Relaxed structures: P21/m Ir4Si5(001) on P-3m1 MgBr2(0001)

8 cells of Ir4Si5(001) on 13 of MgBr2(0001), with [110] along [7-5-20]; the film is strained by +1.3% and −4.6% in the plane and +1.3% along its normal. The learned potential PET-MAD placed the film on the substrate, for up to three pairs of terminations. DFT then relaxed up to 6 Å on each side of the interface, with the rest of the substrate held and the rest of the film rigid, and the same atoms of each slab alone.

The interface (78 Br, 64 Ir, 39 Mg and 80 Si atoms), relaxed in r2SCAN+rVV10:
261
Lattice="-3.8236 13.2454 0 -9.5591 -9.9341 0 0 0 43.2" pbc="T T F"
Br -9.557 -5.518 6.568
Br -5.733 -5.518 6.568
Br -11.469 -2.206 6.568
Br -7.645 -2.206 6.568
Br -3.821 -2.206 6.568
Br -9.557 1.105 6.568
Br -5.733 1.105 6.568
Br -1.91 1.105 6.568
Br -11.469 4.416 6.568
Br -7.645 4.416 6.568
Br -3.821 4.416 6.568
Br -5.733 7.728 6.568
Br -3.821 11.039 6.568
Mg -7.647 -6.62 8.071
Mg -9.559 -3.309 8.071
Mg -5.735 -3.309 8.071
Mg -11.471 0.002 8.071
Mg -7.647 0.002 8.071
Mg -3.823 0.002 8.071
Mg 0 0.002 8.071
Mg -9.559 3.314 8.071
Mg -5.735 3.314 8.071
Mg -1.912 3.314 8.071
Mg -7.647 6.625 8.071
Mg -3.823 6.625 8.071
Mg -5.735 9.937 8.071
Br -9.557 -7.725 9.566
Br -7.645 -4.414 9.566
Br -9.557 -1.103 9.566
Br -5.733 -1.103 9.566
Br -1.909 -1.103 9.566
Br -11.468 2.209 9.566
Br -7.645 2.209 9.566
Br -3.821 2.209 9.566
Br -9.557 5.52 9.566
Br -5.733 5.52 9.566
Br -1.909 5.52 9.566
Br -7.645 8.832 9.566
Br -3.821 8.832 9.566
Br -9.559 -5.519 12.826
Br -5.735 -5.519 12.826
Br -11.471 -2.208 12.826
Br -7.647 -2.208 12.826
Br -3.824 -2.208 12.826
Br -9.559 1.104 12.826
Br -5.735 1.104 12.826
Br -1.912 1.104 12.826
Br -11.471 4.415 12.826
Br -7.647 4.415 12.826
Br -3.824 4.415 12.826
Br -5.735 7.726 12.826
Br -3.824 11.038 12.826
Mg -7.647 -6.623 14.324
Mg -9.559 -3.311 14.324
Mg -5.735 -3.311 14.324
Mg -11.471 0 14.324
Mg -7.647 0 14.324
Mg -3.824 0 14.324
Mg 0 0 14.324
Mg -9.559 3.311 14.324
Mg -5.735 3.311 14.324
Mg -1.912 3.311 14.324
Mg -7.647 6.623 14.324
Mg -3.824 6.623 14.324
Mg -5.735 9.934 14.324
Br -9.559 -7.727 15.821
Br -7.647 -4.415 15.821
Br -9.559 -1.104 15.821
Br -5.735 -1.104 15.821
Br -1.912 -1.104 15.821
Br -11.471 2.208 15.821
Br -7.647 2.208 15.821
Br -3.824 2.208 15.821
Br -9.559 5.519 15.821
Br -5.735 5.519 15.821
Br -1.912 5.519 15.821
Br -7.647 8.83 15.821
Br -3.824 8.83 15.821
Br -5.74 -5.506 19.027
Br -11.467 -2.211 19.036
Br -3.809 -2.199 19.009
Br -9.534 1.091 19.011
Br -5.758 1.107 19.015
Br -1.9 1.126 19.009
Br -11.475 4.441 19.007
Br -7.638 4.428 19.01
Br -3.822 4.427 19.025
Br -5.737 7.745 19.043
Br -3.841 11.039 19.019
Br -9.561 -5.491 19.054
Br -7.664 -2.199 19.058
Mg -7.654 -6.609 20.532
Mg -5.737 -3.302 20.513
Mg -11.47 -0.013 20.493
Mg -3.809 0.006 20.482
Mg -0.011 0.022 20.504
Mg -9.538 3.318 20.475
Mg -5.749 3.307 20.509
Mg -1.908 3.328 20.534
Mg -7.643 6.643 20.529
Mg -3.836 6.628 20.529
Mg -9.558 -3.294 20.582
Mg -7.652 0.015 20.564
Mg -5.736 9.964 20.552
Br -11.456 2.209 21.913
Br -9.546 -7.72 22.046
Br -5.698 -1.09 21.988
Br -3.835 2.203 21.971
Br -9.555 5.519 21.996
Br -5.744 5.504 22.024
Br -1.94 5.54 22.038
Br -3.82 8.841 22.04
Br -7.663 8.87 22.019
Br -7.638 -4.415 22.064
Br -9.58 -1.083 22.074
Br -1.901 -1.069 22.053
Br -7.656 2.22 22.063
Si -6.893 -2 25.12
Si -11.195 2.149 25.146
Si -2.099 2.958 25.129
Si -6.402 7.099 25.12
Si -9.685 -4.089 25.408
Si -4.934 0.897 25.417
Si -9.231 5.033 25.418
Si -4.448 9.996 25.402
Ir -9.17 -1.84 25.663
Ir -7.153 0.272 25.677
Ir -4.381 3.137 25.684
Ir -11.45 4.414 25.682
Ir -2.348 5.231 25.67
Ir -8.681 7.271 25.681
Ir -6.668 9.372 25.669
Ir -3.914 12.235 25.676
Ir -8.181 -5.528 26.734
Ir -5.605 -3.233 26.731
Ir -3.423 -0.567 26.729
Ir -9.905 0.91 26.736
Ir -0.822 1.725 26.742
Ir -7.722 3.573 26.731
Ir -5.117 5.875 26.735
Ir -2.944 8.54 26.729
Si -10.467 -5.816 27.101
Si -8 -3.232 27.101
Si -5.705 -0.841 27.099
Si -12.305 0.897 27.103
Si -3.217 1.724 27.101
Si -10.003 3.303 27.109
Si -7.511 5.865 27.099
Si -5.224 8.266 27.1
Si -8.036 -8.047 27.827
Si -5.661 -5.59 27.822
Si -3.255 -3.085 27.815
Si -9.966 -1.452 27.812
Si -0.888 -0.627 27.823
Si -7.557 1.058 27.823
Si -5.184 3.518 27.823
Si -2.769 6.015 27.814
Si -6.386 -2.483 28.85
Si -5.905 6.623 28.849
Si -8.811 -4.929 28.866
Si -4.037 0.034 28.864
Si -10.692 1.657 28.852
Si -1.608 2.483 28.852
Si -8.335 4.177 28.866
Si -3.557 9.139 28.864
Ir -8.579 -2.737 29.447
Ir -6.218 -0.281 29.449
Ir -3.801 2.226 29.45
Ir -1.433 4.684 29.449
Ir -8.098 6.368 29.448
Ir -5.739 8.824 29.447
Ir -3.325 11.331 29.449
Ir -9.577 -8.982 29.525
Ir -7.186 -6.493 29.491
Ir -4.796 -4.011 29.521
Ir -11.489 -2.357 29.486
Ir -2.411 -1.53 29.489
Ir -9.102 0.126 29.521
Ir -6.709 2.613 29.489
Ir -10.517 3.858 29.451
Ir -4.315 5.094 29.523
Si -9.355 -6.801 30.618
Si -6.965 -4.318 30.618
Si -4.576 -1.834 30.618
Si -11.267 -0.179 30.618
Si -2.186 0.649 30.618
Si -8.877 2.305 30.618
Si -6.488 4.789 30.618
Si -4.098 7.272 30.618
Si -10.368 -3.431 31.363
Si -7.978 -0.948 31.363
Si -5.588 1.536 31.363
Si -12.28 3.191 31.363
Si -3.199 4.019 31.363
Si -9.89 5.675 31.363
Si -7.5 8.158 31.363
Si -5.11 10.642 31.363
Ir -7.687 -6.015 32.274
Ir -10.599 -5.603 32.279
Ir -5.297 -3.531 32.274
Ir -8.209 -3.119 32.279
Ir -2.907 -1.048 32.274
Ir -5.819 -0.636 32.279
Ir -9.599 0.608 32.274
Ir -12.511 1.02 32.279
Ir -0.518 1.436 32.274
Ir -3.43 1.848 32.279
Ir -7.209 3.092 32.274
Ir -10.121 3.503 32.279
Ir -4.819 5.575 32.274
Ir -7.731 5.987 32.279
Ir -2.429 8.059 32.274
Ir -5.341 8.47 32.279
Si -7.909 -8.191 33.244
Si -5.519 -5.707 33.244
Si -3.129 -3.224 33.244
Si -9.82 -1.568 33.244
Si -0.739 -0.74 33.244
Si -7.431 0.915 33.244
Si -5.041 3.399 33.244
Si -2.651 5.882 33.244
Si -8.896 -4.85 34.008
Si -6.506 -2.366 34.008
Si -4.116 0.117 34.008
Si -10.807 1.773 34.008
Si -1.726 2.601 34.008
Si -8.418 4.257 34.008
Si -6.028 6.74 34.008
Si -3.638 9.224 34.008
Ir -9.651 -8.907 35.053
Ir -7.261 -6.424 35.053
Ir -4.871 -3.94 35.053
Ir -8.662 -2.684 35.094
Ir -11.563 -2.285 35.053
Ir -2.482 -1.457 35.053
Ir -6.272 -0.2 35.094
Ir -9.173 0.199 35.053
Ir -3.882 2.283 35.094
Ir -6.783 2.682 35.053
Ir -10.573 3.939 35.094
Ir -1.492 4.767 35.094
Ir -4.394 5.166 35.053
Ir -8.184 6.422 35.094
Ir -5.794 8.906 35.094
Ir -3.404 11.389 35.094
Si -9.432 -6.726 35.755
Si -7.043 -4.242 35.755
Si -4.653 -1.758 35.755
Si -11.344 -0.103 35.755
Si -2.263 0.725 35.755
Si -8.954 2.381 35.755
Si -6.565 4.864 35.755
Si -4.175 7.348 35.755
Si -10.322 -3.477 36.677
Si -7.933 -0.994 36.677
Si -5.543 1.49 36.677
Si -12.234 3.146 36.677
Si -3.153 3.974 36.677
Si -9.845 5.629 36.677
Si -7.455 8.113 36.677
Si -5.065 10.596 36.677

The strained slab of P21/m Ir4Si5(001) alone (64 Ir and 80 Si atoms), relaxed in r2SCAN+rVV10:
144
Lattice="-3.8236 13.2454 0 -9.5591 -9.9341 0 0 0 25.6" pbc="T T F"
Si -6.889 -2.008 6.99
Si -11.185 2.136 6.989
Si -2.109 2.958 6.99
Si -6.406 7.103 6.989
Si -9.698 -4.079 7.294
Si -4.917 0.886 7.293
Si -9.222 5.023 7.292
Si -4.442 9.99 7.292
Ir -9.165 -1.834 7.565
Ir -7.137 0.26 7.563
Ir -4.385 3.132 7.565
Ir -11.445 4.403 7.562
Ir -2.358 5.226 7.563
Ir -8.682 7.265 7.567
Ir -6.665 9.37 7.562
Ir -3.903 12.232 7.567
Ir -8.18 -5.53 8.633
Ir -5.611 -3.242 8.619
Ir -3.401 -0.564 8.633
Ir -9.903 0.907 8.619
Ir -0.831 1.725 8.619
Ir -7.715 3.564 8.633
Ir -5.124 5.873 8.619
Ir -2.934 8.531 8.633
Si -10.466 -5.819 8.978
Si -8.002 -3.234 8.987
Si -5.687 -0.852 8.979
Si -12.295 0.892 8.981
Si -3.223 1.732 8.987
Si -10.002 3.295 8.985
Si -7.516 5.858 8.981
Si -5.222 8.262 8.985
Si -8.033 -8.06 9.706
Si -5.658 -5.602 9.711
Si -3.254 -3.093 9.705
Si -9.961 -1.455 9.708
Si -0.878 -0.635 9.711
Si -7.547 1.044 9.708
Si -5.182 3.512 9.708
Si -2.767 6.01 9.708
Si -6.386 -2.487 10.734
Si -10.687 1.652 10.734
Si -1.606 2.48 10.734
Si -5.907 6.619 10.734
Si -8.813 -4.935 10.756
Si -4.034 0.032 10.756
Si -8.335 4.172 10.756
Si -3.556 9.139 10.756
Ir -8.579 -2.742 11.343
Ir -6.214 -0.288 11.34
Ir -3.799 2.224 11.343
Ir -10.518 3.852 11.342
Ir -1.435 4.68 11.34
Ir -8.099 6.363 11.341
Ir -5.738 8.819 11.342
Ir -3.32 11.33 11.341
Ir -9.574 -8.983 11.409
Ir -7.189 -6.502 11.38
Ir -4.795 -4.016 11.409
Ir -11.488 -2.36 11.38
Ir -2.409 -1.535 11.38
Ir -9.097 0.122 11.409
Ir -6.708 2.607 11.38
Ir -4.317 5.089 11.409
Si -9.354 -6.806 12.507
Si -6.964 -4.323 12.507
Si -4.574 -1.839 12.507
Si -11.265 -0.184 12.507
Si -2.184 0.644 12.507
Si -8.876 2.3 12.507
Si -6.486 4.783 12.507
Si -4.096 7.267 12.507
Si -10.366 -3.437 13.253
Si -7.976 -0.953 13.253
Si -5.587 1.53 13.253
Si -12.278 3.186 13.253
Si -3.197 4.014 13.253
Si -9.888 5.67 13.253
Si -7.498 8.153 13.253
Si -5.109 10.637 13.253
Ir -7.685 -6.02 14.164
Ir -10.597 -5.608 14.169
Ir -5.296 -3.536 14.164
Ir -8.208 -3.125 14.169
Ir -2.906 -1.053 14.164
Ir -5.818 -0.641 14.169
Ir -9.597 0.603 14.164
Ir -12.509 1.015 14.169
Ir -0.516 1.431 14.164
Ir -3.428 1.842 14.169
Ir -7.207 3.086 14.164
Ir -10.119 3.498 14.169
Ir -4.818 5.57 14.164
Ir -7.73 5.982 14.169
Ir -2.428 8.053 14.164
Ir -5.34 8.465 14.169
Si -7.907 -8.196 15.134
Si -5.517 -5.713 15.134
Si -3.128 -3.229 15.134
Si -9.819 -1.574 15.134
Si -0.738 -0.746 15.134
Si -7.429 0.91 15.134
Si -5.039 3.394 15.134
Si -2.65 5.877 15.134
Si -8.894 -4.855 15.898
Si -6.504 -2.371 15.898
Si -4.114 0.112 15.898
Si -10.806 1.768 15.898
Si -1.725 2.596 15.898
Si -8.416 4.251 15.898
Si -6.026 6.735 15.898
Si -3.636 9.218 15.898
Ir -9.649 -8.913 16.942
Ir -7.26 -6.429 16.942
Ir -4.87 -3.946 16.942
Ir -11.561 -2.29 16.942
Ir -2.48 -1.462 16.942
Ir -9.171 0.194 16.942
Ir -6.782 2.677 16.942
Ir -4.392 5.161 16.942
Ir -8.66 -2.689 16.984
Ir -6.27 -0.206 16.984
Ir -3.88 2.278 16.984
Ir -10.572 3.934 16.984
Ir -1.491 4.761 16.984
Ir -8.182 6.417 16.984
Ir -5.792 8.901 16.984
Ir -3.402 11.384 16.984
Si -9.431 -6.731 17.645
Si -7.041 -4.247 17.645
Si -4.651 -1.764 17.645
Si -11.343 -0.108 17.645
Si -2.261 0.72 17.645
Si -8.953 2.375 17.645
Si -6.563 4.859 17.645
Si -4.173 7.342 17.645
Si -10.321 -3.482 18.566
Si -7.931 -0.999 18.566
Si -5.541 1.485 18.566
Si -12.233 3.14 18.566
Si -3.152 3.968 18.566
Si -9.843 5.624 18.566
Si -7.453 8.107 18.566
Si -5.063 10.591 18.566

The interface (78 Br, 64 Ir, 39 Mg and 80 Si atoms), relaxed in r2SCAN+rVV10:
261
Lattice="-3.8236 13.2454 0 -9.5591 -9.9341 0 0 0 43.2" pbc="T T F"
Br -9.557 -5.518 6.617
Br -5.733 -5.518 6.617
Br -11.469 -2.206 6.617
Br -7.645 -2.206 6.617
Br -3.821 -2.206 6.617
Br -9.557 1.105 6.617
Br -5.733 1.105 6.617
Br -1.91 1.105 6.617
Br -11.469 4.416 6.617
Br -7.645 4.416 6.617
Br -3.821 4.416 6.617
Br -5.733 7.728 6.617
Br -3.821 11.039 6.617
Mg -7.647 -6.62 8.12
Mg -9.559 -3.309 8.12
Mg -5.735 -3.309 8.12
Mg -11.471 0.002 8.12
Mg -7.647 0.002 8.12
Mg -3.823 0.002 8.12
Mg 0 0.002 8.12
Mg -9.559 3.314 8.12
Mg -5.735 3.314 8.12
Mg -1.912 3.314 8.12
Mg -7.647 6.625 8.12
Mg -3.823 6.625 8.12
Mg -5.735 9.937 8.12
Br -9.557 -7.725 9.614
Br -7.645 -4.414 9.614
Br -9.557 -1.103 9.614
Br -5.733 -1.103 9.614
Br -1.909 -1.103 9.614
Br -11.468 2.209 9.614
Br -7.645 2.209 9.614
Br -3.821 2.209 9.614
Br -9.557 5.52 9.614
Br -5.733 5.52 9.614
Br -1.909 5.52 9.614
Br -7.645 8.832 9.614
Br -3.821 8.832 9.614
Br -9.559 -5.519 12.874
Br -5.735 -5.519 12.874
Br -11.471 -2.208 12.874
Br -7.647 -2.208 12.874
Br -3.824 -2.208 12.874
Br -9.559 1.104 12.874
Br -5.735 1.104 12.874
Br -1.912 1.104 12.874
Br -11.471 4.415 12.874
Br -7.647 4.415 12.874
Br -3.824 4.415 12.874
Br -5.735 7.726 12.874
Br -3.824 11.038 12.874
Mg -7.647 -6.623 14.372
Mg -9.559 -3.311 14.372
Mg -5.735 -3.311 14.372
Mg -11.471 0 14.372
Mg -7.647 0 14.372
Mg -3.824 0 14.372
Mg 0 0 14.372
Mg -9.559 3.311 14.372
Mg -5.735 3.311 14.372
Mg -1.912 3.311 14.372
Mg -7.647 6.623 14.372
Mg -3.824 6.623 14.372
Mg -5.735 9.934 14.372
Br -9.559 -7.727 15.869
Br -7.647 -4.415 15.869
Br -9.559 -1.104 15.869
Br -5.735 -1.104 15.869
Br -1.912 -1.104 15.869
Br -11.471 2.208 15.869
Br -7.647 2.208 15.869
Br -3.824 2.208 15.869
Br -9.559 5.519 15.869
Br -5.735 5.519 15.869
Br -1.912 5.519 15.869
Br -7.647 8.83 15.869
Br -3.824 8.83 15.869
Br -9.588 -5.489 19.127
Br -5.746 -5.506 19.135
Br -7.657 -2.175 19.115
Br -3.811 -2.185 19.129
Br -11.478 -2.135 19.088
Br -9.558 1.13 19.113
Br -5.733 1.138 19.145
Br -3.851 4.413 19.114
Br -11.504 4.463 19.094
Br -7.645 4.457 19.145
Br -5.79 7.758 19.13
Br -3.847 11.074 19.149
Br -1.917 1.141 19.154
Mg -9.547 -9.891 20.639
Mg -7.689 -6.593 20.624
Mg -9.579 -3.259 20.594
Mg -5.742 -3.319 20.595
Mg -11.485 0.041 20.636
Mg -7.667 0.043 20.621
Mg -3.813 0.033 20.63
Mg -9.559 3.356 20.584
Mg -3.859 6.67 20.553
Mg -5.739 3.335 20.662
Mg -1.937 3.353 20.656
Mg -7.675 6.648 20.693
Mg -5.751 9.952 20.657
Br -1.976 5.622 22.039
Br -7.68 -4.373 22.131
Br -9.564 -1.062 22.142
Br -5.731 -1.118 22.069
Br -11.422 2.282 22.078
Br -9.631 5.545 22.119
Br -5.727 5.545 22.142
Br -3.841 8.835 22.12
Br -9.581 -7.691 22.16
Br -1.916 -1.076 22.167
Br -7.654 2.239 22.151
Br -3.829 2.226 22.183
Br -7.673 8.86 22.168
Si -10.754 -5.506 25.021
Si -12.729 1.109 24.993
Si -7.888 6.14 24.998
Si -6 -0.409 25.115
Si -9.303 0.711 25.427
Si -7.344 -5.919 25.494
Si -2.532 -0.962 25.5
Si -4.465 5.678 25.485
Si -9.75 -8.711 26.039
Si -4.978 -3.732 26.026
Si -11.669 -2.081 26.038
Si -6.909 2.915 26.042
Si -10.337 3.742 26.026
Si -8.418 -2.856 26.051
Si -3.612 2.111 26.069
Si -5.534 8.716 26.061
Ir -9.092 -5.012 26.704
Ir -6.387 -2.089 26.729
Ir -4.281 -0.05 26.696
Ir -7.347 0.697 26.702
Ir -11.039 1.594 26.698
Ir -8.33 4.541 26.739
Ir -2.491 5.623 26.688
Ir -6.226 6.559 26.701
Ir -9.194 7.298 26.684
Ir -4.402 12.251 26.711
Ir -7.805 -7.776 26.813
Ir -3.033 -2.813 26.805
Ir -9.724 -1.135 26.815
Ir -1.589 2.863 26.766
Ir -4.945 3.813 26.805
Ir -3.519 9.48 26.768
Si -6.925 -4.238 27.776
Si -2.115 0.729 27.799
Si -8.875 2.407 27.775
Si -4.052 7.343 27.787
Si -10.251 -3.3 27.916
Si -5.483 1.658 27.91
Si -12.152 3.316 27.924
Si -7.381 8.277 27.918
Si -9.299 -6.605 28.595
Si -4.521 -1.639 28.586
Si -7.859 -0.825 28.587
Si -11.217 0.017 28.59
Si -3.066 4.136 28.588
Si -6.441 4.98 28.584
Si -9.759 5.803 28.586
Si -4.973 10.755 28.598
Ir -5.465 -5.254 29.541
Ir -8.702 -4.45 29.547
Ir -6.501 -2.519 29.516
Ir -3.923 0.515 29.538
Ir -7.385 1.368 29.538
Ir -1.717 2.44 29.54
Ir -8.418 4.101 29.527
Ir -2.595 6.326 29.544
Ir -5.835 7.135 29.548
Ir -3.628 9.057 29.541
Ir -9.863 -1.707 29.578
Ir -0.672 -0.298 29.554
Ir -10.616 2.17 29.553
Ir -5.082 3.26 29.568
Ir -11.765 4.921 29.576
Ir -6.993 9.886 29.57
Si -7.408 -6.17 30.501
Si -10.744 -5.314 30.46
Si -2.628 -1.204 30.497
Si -5.971 -0.342 30.453
Si -9.323 0.447 30.5
Si -12.655 1.301 30.463
Si -4.542 5.413 30.496
Si -7.88 6.278 30.457
Si -9.78 -8.581 31.244
Si -5.001 -3.614 31.244
Si -8.347 -2.786 31.244
Si -11.692 -1.959 31.244
Si -3.567 2.181 31.244
Si -6.913 3.008 31.244
Si -10.258 3.836 31.244
Si -5.479 8.803 31.244
Ir -7.787 -7.692 32.335
Ir -3.007 -2.725 32.335
Ir -6.353 -1.897 32.335
Ir -9.699 -1.07 32.335
Ir -1.573 3.069 32.335
Ir -4.919 3.897 32.335
Ir -8.265 4.725 32.335
Ir -3.485 9.692 32.335
Ir -8.893 -4.998 32.385
Ir -4.114 -0.031 32.385
Ir -7.459 0.796 32.385
Ir -10.805 1.624 32.385
Ir -2.68 5.763 32.385
Ir -6.025 6.591 32.385
Ir -9.371 7.419 32.385
Ir -4.591 12.386 32.385
Si -6.887 -4.067 32.98
Si -10.232 -3.239 32.98
Si -2.107 0.9 32.98
Si -5.453 1.728 32.98
Si -8.799 2.555 32.98
Si -12.144 3.383 32.98
Si -4.019 7.523 32.98
Si -7.365 8.35 32.98
Si -9.34 -6.807 34.013
Si -4.561 -1.84 34.013
Si -7.906 -1.012 34.013
Si -11.252 -0.184 34.013
Si -3.127 3.955 34.013
Si -6.472 4.783 34.013
Si -9.818 5.611 34.013
Si -5.038 10.578 34.013
Si -5.359 -5.064 34.738
Si -8.704 -4.236 34.738
Si -0.579 -0.097 34.738
Si -3.925 0.731 34.738
Si -7.271 1.559 34.738
Si -10.616 2.387 34.738
Si -2.491 6.526 34.738
Si -5.837 7.354 34.738
Ir -6.648 -3.093 35.097
Ir -9.993 -2.265 35.097
Ir -1.868 1.874 35.097
Ir -5.214 2.702 35.097
Ir -8.56 3.53 35.097
Ir -11.905 4.358 35.097
Ir -3.78 8.497 35.097
Ir -7.126 9.325 35.097
Ir -9.144 -6.003 36.172
Ir -4.364 -1.036 36.172
Ir -7.71 -0.208 36.172
Ir -11.055 0.62 36.172
Ir -2.93 4.759 36.172
Ir -6.276 5.587 36.172
Ir -9.621 6.415 36.172
Ir -4.842 11.382 36.172
Si -7.106 -4.948 36.6
Si -10.451 -4.12 36.6
Si -2.326 0.019 36.6
Si -5.672 0.847 36.6
Si -9.018 1.675 36.6
Si -12.363 2.503 36.6
Si -4.238 6.642 36.6
Si -7.584 7.47 36.6

The strained slab of P21/m Ir4Si5(001) alone (64 Ir and 80 Si atoms), relaxed in r2SCAN+rVV10:
144
Lattice="-3.8236 13.2454 0 -9.5591 -9.9341 0 0 0 25.6" pbc="T T F"
Si -10.788 -5.485 6.9
Si -6.008 -0.518 6.9
Si -12.7 1.138 6.9
Si -7.92 6.105 6.9
Si -7.339 -5.904 7.508
Si -2.559 -0.937 7.508
Si -9.251 0.719 7.508
Si -4.471 5.686 7.508
Si -9.75 -8.674 8.025
Si -4.971 -3.707 8.025
Si -8.409 -2.854 8.023
Si -11.662 -2.051 8.025
Si -3.63 2.113 8.023
Si -6.883 2.916 8.025
Si -10.321 3.768 8.023
Si -5.542 8.735 8.023
Ir -9.114 -5.004 8.65
Ir -6.392 -2.074 8.717
Ir -4.335 -0.037 8.65
Ir -7.262 0.688 8.653
Ir -11.026 1.619 8.65
Ir -1.613 2.893 8.717
Ir -8.304 4.548 8.717
Ir -2.482 5.655 8.653
Ir -6.246 6.586 8.65
Ir -9.174 7.31 8.653
Ir -3.524 9.516 8.717
Ir -4.394 12.277 8.653
Ir -7.8 -7.763 8.796
Ir -3.02 -2.796 8.796
Ir -9.712 -1.14 8.796
Ir -4.932 3.827 8.796
Si -6.92 -4.217 9.743
Si -2.141 0.75 9.743
Si -8.832 2.406 9.743
Si -4.053 7.373 9.743
Si -10.245 -3.302 9.899
Si -5.466 1.665 9.899
Si -12.157 3.321 9.899
Si -7.378 8.288 9.899
Si -9.302 -6.585 10.55
Si -4.522 -1.619 10.55
Si -7.837 -0.81 10.557
Si -11.214 0.037 10.55
Si -3.057 4.157 10.558
Si -6.434 5.004 10.55
Si -9.749 5.813 10.558
Si -4.969 10.78 10.557
Ir -5.468 -5.24 11.516
Ir -8.684 -4.436 11.515
Ir -6.49 -2.506 11.505
Ir -9.857 -1.689 11.547
Ir -0.689 -0.273 11.516
Ir -3.905 0.532 11.515
Ir -7.38 1.383 11.516
Ir -10.596 2.187 11.515
Ir -1.71 2.461 11.505
Ir -5.078 3.278 11.547
Ir -8.402 4.117 11.505
Ir -11.769 4.934 11.547
Ir -2.601 6.35 11.516
Ir -5.817 7.154 11.515
Ir -3.622 9.084 11.505
Ir -6.99 9.901 11.547
Si -10.739 -5.293 12.423
Si -5.959 -0.326 12.423
Si -12.65 1.33 12.423
Si -7.871 6.297 12.423
Si -7.405 -6.162 12.469
Si -2.626 -1.195 12.47
Si -9.317 0.46 12.47
Si -4.538 5.428 12.469
Si -9.775 -8.563 13.215
Si -4.995 -3.596 13.215
Si -8.341 -2.768 13.215
Si -11.687 -1.94 13.215
Si -3.562 2.199 13.215
Si -6.907 3.027 13.215
Si -10.253 3.854 13.215
Si -5.473 8.821 13.215
Ir -7.781 -7.674 14.306
Ir -3.002 -2.707 14.306
Ir -6.347 -1.879 14.306
Ir -9.693 -1.052 14.306
Ir -1.568 3.088 14.306
Ir -4.914 3.915 14.306
Ir -8.259 4.743 14.306
Ir -3.48 9.71 14.306
Ir -8.888 -4.98 14.357
Ir -4.108 -0.013 14.357
Ir -7.454 0.814 14.357
Ir -10.799 1.642 14.357
Ir -2.674 5.782 14.357
Ir -6.02 6.609 14.357
Ir -9.366 7.437 14.357
Ir -4.586 12.404 14.357
Si -6.881 -4.049 14.951
Si -10.227 -3.221 14.951
Si -2.102 0.918 14.951
Si -5.447 1.746 14.951
Si -8.793 2.574 14.951
Si -12.139 3.401 14.951
Si -4.013 7.541 14.951
Si -7.359 8.368 14.951
Si -9.335 -6.789 15.985
Si -4.555 -1.822 15.985
Si -7.901 -0.994 15.985
Si -11.246 -0.166 15.985
Si -3.121 3.973 15.985
Si -6.467 4.801 15.985
Si -9.813 5.629 15.985
Si -5.033 10.596 15.985
Si -5.353 -5.046 16.709
Si -8.699 -4.218 16.709
Si -0.574 -0.079 16.709
Si -3.92 0.749 16.709
Si -7.265 1.577 16.709
Si -10.611 2.405 16.709
Si -2.486 6.544 16.709
Si -5.831 7.372 16.709
Ir -6.642 -3.075 17.069
Ir -9.988 -2.247 17.069
Ir -1.863 1.892 17.069
Ir -5.208 2.72 17.069
Ir -8.554 3.548 17.069
Ir -11.9 4.376 17.069
Ir -3.775 8.515 17.069
Ir -7.12 9.343 17.069
Ir -9.138 -5.985 18.143
Ir -4.359 -1.018 18.143
Ir -7.704 -0.19 18.143
Ir -11.05 0.638 18.143
Ir -2.925 4.777 18.143
Ir -6.27 5.605 18.143
Ir -9.616 6.433 18.143
Ir -4.837 11.4 18.143
Si -7.1 -4.93 18.572
Si -10.446 -4.102 18.572
Si -2.321 0.037 18.572
Si -5.666 0.865 18.572
Si -9.012 1.693 18.572
Si -12.358 2.521 18.572
Si -4.233 6.66 18.572
Si -7.578 7.488 18.572
